Relaxed structures: P4/nmm LaOCl(001) on F-43m ZnS(110)

6 cells of LaOCl(001) on 5 of ZnS(110), with [120] along [1-11]; the film is strained by +3.6% and −2.4% in the plane and −0.4% along its normal. The learned potential PET-MAD placed the film on the substrate, for up to three pairs of terminations. DFT then relaxed up to 6 Å on each side of the interface, with the rest of the substrate held and the rest of the film rigid, and the same atoms of each slab alone.

The interface (36 Cl, 36 La, 36 O, 50 S and 50 Zn atoms), relaxed in r2SCAN+rVV10:
208
Lattice="-7.595 5.3705 0 -3.7975 -10.7409 0 0 0 53.76" pbc="T T F"
S -7.597 -6.62 7.391
S -3.799 -6.62 7.391
S -7.597 -1.25 7.391
S -3.799 -1.25 7.391
S -7.597 4.121 7.391
Zn -5.699 -7.673 7.956
Zn -9.497 -2.303 7.956
Zn -5.699 -2.303 7.956
Zn -1.902 -2.303 7.956
Zn -5.699 3.068 7.956
Zn -7.593 -5.374 9.331
Zn -3.796 -5.375 9.331
Zn -7.593 -0.004 9.331
Zn -3.796 -0.004 9.331
Zn -7.593 5.366 9.331
S -5.695 -9.398 9.432
S -9.493 -4.027 9.432
S -5.695 -4.027 9.432
S -1.898 -4.027 9.432
S -5.695 1.343 9.432
Zn -5.695 -8.045 11.339
S -7.594 -6.694 11.289
S -3.796 -6.694 11.289
Zn -9.493 -2.675 11.339
Zn -5.695 -2.675 11.339
Zn -1.898 -2.675 11.339
S -7.594 -1.324 11.289
S -3.796 -1.323 11.289
Zn -5.695 2.696 11.339
S -7.594 4.047 11.289
Zn -7.595 -5.37 13.209
Zn -3.797 -5.37 13.209
S -9.494 -4.028 13.209
S -5.696 -4.028 13.209
S -1.899 -4.028 13.209
Zn -7.595 0 13.209
Zn -3.797 0 13.209
Zn 0 0 13.209
S -5.696 1.343 13.209
S -1.899 1.343 13.209
Zn -5.696 -8.056 15.108
S -7.595 -6.713 15.108
S -3.797 -6.713 15.108
Zn -9.494 -2.685 15.108
Zn -5.696 -2.685 15.108
Zn -1.899 -2.685 15.108
S -7.595 -1.343 15.108
S -3.797 -1.343 15.108
Zn -5.696 2.685 15.108
S -7.595 4.028 15.108
Zn -7.595 -5.37 17.007
Zn -3.797 -5.37 17.007
S -9.494 -4.028 17.007
S -5.696 -4.028 17.007
S -1.899 -4.028 17.007
Zn -7.595 0 17.007
Zn -3.797 0 17.007
Zn 0 0 17.007
S -5.696 1.343 17.007
S -1.899 1.343 17.007
Zn -5.696 -8.056 18.906
S -7.595 -6.713 18.906
S -3.797 -6.713 18.906
Zn -9.494 -2.685 18.906
Zn -5.696 -2.685 18.906
Zn -1.899 -2.685 18.906
S -7.595 -1.343 18.906
S -3.797 -1.343 18.906
Zn -5.696 2.685 18.906
S -7.595 4.028 18.906
Zn -11.388 -5.367 20.78
Zn -7.598 -5.349 20.77
Zn -3.794 -5.335 20.764
S -9.495 -4.002 20.824
S -5.701 -4.001 20.804
S -1.899 -3.993 20.845
Zn -7.606 0.009 20.803
Zn -3.792 -0.013 20.795
S -5.691 1.339 20.813
S -1.897 1.341 20.795
S -7.597 -6.737 22.646
S -3.791 -6.701 22.65
Zn -5.673 -8.048 22.708
Zn -5.725 -2.678 22.745
S -7.587 -1.288 22.75
S -3.801 -1.345 22.729
Zn -5.692 2.663 22.748
S -7.604 3.98 22.669
Zn -9.478 -2.65 22.764
Zn -1.915 -2.728 22.853
Zn -3.771 -10.402 24.111
Zn -7.655 -5.065 24.17
Zn -3.829 -5.056 24.21
Zn -3.773 0.415 24.177
Zn -7.549 0.324 24.403
S -5.635 -9.288 24.636
S -5.755 -3.977 24.632
S -9.509 -3.918 24.678
S -5.653 1.517 24.747
S -1.932 -4.003 24.805
Cl -6.969 -0.322 27.291
Cl -3.132 -7.236 27.401
Cl -8.442 -5.636 27.404
Cl -0.98 -1.799 27.404
Cl -4.736 -3.718 27.637
Cl -3.069 1.598 27.608
La -3.926 -9.994 28.826
La -2.018 -4.641 28.795
La -7.697 -2.861 28.817
La -5.793 2.532 28.796
La -5.798 -6.43 28.852
La -3.884 -1.062 28.867
O -9.601 -3.744 29.975
O -5.819 -1.94 30.024
O -8.662 -1.065 30.009
O -4.893 0.724 30.03
O -7.696 1.623 29.968
O -6.737 4.32 30.01
O -4.858 -8.222 30.055
O -7.717 -7.322 30.06
O -3.891 -5.537 30.066
O -6.753 -4.635 30.052
O -2.919 -2.838 30.056
O -1.997 -0.164 30.055
La -2.945 -7.323 31.23
La -8.658 -5.531 31.23
La -4.849 -3.741 31.227
La -1.033 -1.962 31.224
La -6.77 -0.158 31.221
La -2.97 1.631 31.236
Cl -3.905 -10.008 32.565
Cl -5.804 -6.428 32.565
Cl -2.006 -4.638 32.565
Cl -7.702 -2.847 32.565
Cl -3.905 -1.057 32.565
Cl -5.804 2.523 32.565
Cl -2.957 -7.323 34.357
Cl -8.654 -5.533 34.357
Cl -4.856 -3.743 34.357
Cl -1.059 -1.953 34.357
Cl -6.755 -0.163 34.357
Cl -2.957 1.628 34.357
La -3.907 -10.008 35.689
La -5.806 -6.428 35.689
La -2.009 -4.638 35.689
La -7.705 -2.847 35.689
La -3.907 -1.057 35.689
La -5.806 2.523 35.689
O -4.855 -8.217 36.898
O -7.706 -7.323 36.889
O -3.908 -5.533 36.889
O -6.754 -4.636 36.898
O -9.605 -3.743 36.889
O -2.956 -2.846 36.898
O -5.807 -1.953 36.889
O -8.653 -1.056 36.898
O -2.01 -0.163 36.889
O -4.855 0.734 36.898
O -7.706 1.628 36.889
O -6.754 4.314 36.898
La -2.956 -7.321 38.096
La -8.652 -5.531 38.096
La -4.855 -3.741 38.096
La -1.057 -1.951 38.096
La -6.753 -0.161 38.096
La -2.956 1.629 38.096
Cl -3.905 -10.008 39.427
Cl -5.804 -6.428 39.427
Cl -2.006 -4.638 39.427
Cl -7.702 -2.847 39.427
Cl -3.905 -1.057 39.427
Cl -5.804 2.523 39.427
Cl -2.957 -7.323 41.22
Cl -8.654 -5.533 41.22
Cl -4.856 -3.743 41.22
Cl -1.059 -1.953 41.22
Cl -6.755 -0.163 41.22
Cl -2.957 1.628 41.22
La -3.908 -10.006 42.569
La -5.806 -6.426 42.569
La -2.009 -4.636 42.569
La -7.705 -2.845 42.569
La -3.908 -1.055 42.569
La -5.806 2.525 42.569
O -4.855 -8.218 43.775
O -7.703 -7.321 43.76
O -3.905 -5.531 43.76
O -6.754 -4.637 43.775
O -9.602 -3.741 43.76
O -2.957 -2.847 43.775
O -5.804 -1.951 43.76
O -8.653 -1.057 43.775
O -2.007 -0.16 43.76
O -4.855 0.733 43.775
O -7.703 1.63 43.76
O -6.754 4.314 43.775
La -2.956 -7.32 44.969
La -8.652 -5.53 44.969
La -4.855 -3.739 44.969
La -1.057 -1.949 44.969
La -6.754 -0.159 44.969
La -2.956 1.631 44.969
Cl -3.914 -10.007 46.379
Cl -5.812 -6.427 46.379
Cl -2.015 -4.637 46.379
Cl -7.711 -2.846 46.379
Cl -3.914 -1.056 46.379
Cl -5.812 2.524 46.379

The strained slab of P4/nmm LaOCl(001) alone (36 Cl, 36 La and 36 O atoms), relaxed in r2SCAN+rVV10:
108
Lattice="-7.595 5.3705 0 -3.7975 -10.7409 0 0 0 32" pbc="T T F"
Cl -2.959 -7.323 6.539
Cl -8.653 -5.533 6.54
Cl -4.853 -3.742 6.539
Cl -1.057 -1.952 6.539
Cl -6.755 -0.163 6.539
Cl -2.958 1.627 6.539
La -3.906 -10.008 7.935
La -5.804 -6.427 7.935
La -2.007 -4.636 7.935
La -7.703 -2.845 7.935
La -3.905 -1.056 7.935
La -5.804 2.524 7.935
O -4.855 -8.218 9.142
O -7.703 -7.322 9.133
O -3.905 -5.532 9.134
O -6.753 -4.637 9.142
O -9.601 -3.742 9.134
O -2.956 -2.847 9.142
O -5.804 -1.952 9.134
O -8.652 -1.057 9.142
O -2.007 -0.162 9.133
O -4.855 0.733 9.142
O -7.703 1.629 9.134
O -6.753 4.314 9.142
La -2.956 -7.322 10.34
La -8.652 -5.531 10.339
La -4.855 -3.742 10.34
La -1.057 -1.951 10.34
La -6.753 -0.16 10.34
La -2.956 1.629 10.339
Cl -3.906 -10.008 11.674
Cl -5.805 -6.427 11.674
Cl -2.008 -4.637 11.674
Cl -7.704 -2.847 11.674
Cl -3.906 -1.057 11.674
Cl -5.805 2.523 11.674
Cl -2.959 -7.323 13.466
Cl -8.655 -5.533 13.466
Cl -4.858 -3.743 13.466
Cl -1.06 -1.952 13.466
Cl -6.756 -0.162 13.466
Cl -2.959 1.628 13.466
La -3.909 -10.008 14.798
La -5.808 -6.427 14.798
La -2.01 -4.637 14.798
La -7.707 -2.847 14.798
La -3.909 -1.057 14.798
La -5.808 2.523 14.798
O -4.857 -8.216 16.006
O -7.707 -7.323 15.997
O -3.91 -5.533 15.997
O -6.755 -4.636 16.006
O -9.606 -3.742 15.997
O -2.958 -2.846 16.006
O -5.809 -1.952 15.997
O -8.654 -1.056 16.006
O -2.011 -0.162 15.997
O -4.857 0.734 16.006
O -7.707 1.628 15.997
O -6.755 4.315 16.006
La -2.957 -7.321 17.205
La -8.654 -5.531 17.205
La -4.856 -3.741 17.205
La -1.059 -1.951 17.205
La -6.755 -0.16 17.205
La -2.957 1.63 17.205
Cl -3.906 -10.008 18.536
Cl -5.805 -6.427 18.536
Cl -2.008 -4.637 18.536
Cl -7.704 -2.847 18.536
Cl -3.906 -1.057 18.536
Cl -5.805 2.523 18.536
Cl -2.959 -7.323 20.328
Cl -8.655 -5.533 20.328
Cl -4.858 -3.743 20.328
Cl -1.06 -1.952 20.328
Cl -6.756 -0.162 20.328
Cl -2.959 1.628 20.328
La -3.909 -10.006 21.678
La -5.808 -6.425 21.678
La -2.01 -4.635 21.678
La -7.707 -2.845 21.678
La -3.909 -1.055 21.678
La -5.808 2.526 21.678
O -4.857 -8.217 22.884
O -7.705 -7.321 22.869
O -3.907 -5.53 22.869
O -6.756 -4.637 22.884
O -9.603 -3.74 22.869
O -2.958 -2.847 22.884
O -5.806 -1.95 22.869
O -8.654 -1.057 22.884
O -2.008 -0.16 22.869
O -4.857 0.734 22.884
O -7.705 1.63 22.869
O -6.756 4.314 22.884
La -2.958 -7.319 24.078
La -8.654 -5.529 24.078
La -4.856 -3.739 24.078
La -1.059 -1.949 24.078
La -6.755 -0.159 24.078
La -2.958 1.631 24.078
Cl -3.915 -10.007 25.488
Cl -5.814 -6.426 25.488
Cl -2.017 -4.636 25.488
Cl -7.713 -2.846 25.488
Cl -3.915 -1.056 25.488
Cl -5.814 2.524 25.488
